Relaxed surfaces of AlLiP2S6 (C2)

Miller indices refer to the conventional cell with roughly a = 6.0 Å, b = 10.3 Å, c = 6.8 Å, beta = 107.0°. A slab's termination, or an adsorbate's site, needn't be the most stable one. Unless it was free, the lattice is the bulk crystal's, which may come from another functional.

A (001) slab (2 Al, 2 Li, 4 P and 12 S atoms), relaxed in r2SCAN+rVV10:
20
Lattice="5.9267 0 0 -2.9658 5.1313 0 0 0 23.6784" pbc="T T F"
S 3.961 0.124 7.019
S 1.089 1.642 7.019
S 3.838 3.368 7.021
P -0.001 0.002 7.524
Al 2.964 1.708 8.6
Li -0.004 3.421 8.603
P 0.003 0.005 9.694
S 1.972 0.125 10.184
S 4.834 1.643 10.194
S 2.086 3.366 10.186
S 2.864 1.67 13.495
S 0.016 3.564 13.485
S -2.851 5.081 13.493
P 1.983 3.436 13.984
Al 1.989 0.02 15.079
Li -0.979 1.732 15.076
P 1.984 3.44 16.154
S 1.109 1.676 16.659
S -1.976 3.564 16.657
S 0.894 5.081 16.659

A (001) slab (3 Al, 3 Li, 6 P and 18 S atoms), relaxed in r2SCAN+rVV10 with the first 10 atoms held:
30
Lattice="5.9267 0 0 -2.9658 5.1313 0 0 0 30.1219" pbc="T T F"
S 2.865 1.673 13.486
S 0.018 3.563 13.474
S -2.854 5.083 13.483
P 1.982 3.437 13.976
Al 1.991 0.018 15.061
Li -0.981 1.733 15.061
P 1.987 3.445 16.146
S 1.108 1.677 16.639
S -1.971 3.563 16.636
S 0.895 5.083 16.648
S 3.961 0.124 7.019
S 1.089 1.642 7.019
S 3.838 3.368 7.021
P -0.001 0.002 7.524
Al 2.964 1.708 8.6
Li -0.004 3.421 8.603
P 0.003 0.005 9.694
S 1.972 0.125 10.184
S 4.834 1.643 10.194
S 2.086 3.366 10.186
S -0.96 1.873 19.928
S 2.1 3.391 19.936
S -1.077 5.111 19.938
P 1.007 1.745 20.428
Li 3.972 0.041 21.519
Al -1.952 3.46 21.522
P 1.008 1.75 22.598
S 2.975 1.873 23.101
S -0.081 3.39 23.103
S -2.833 5.117 23.103
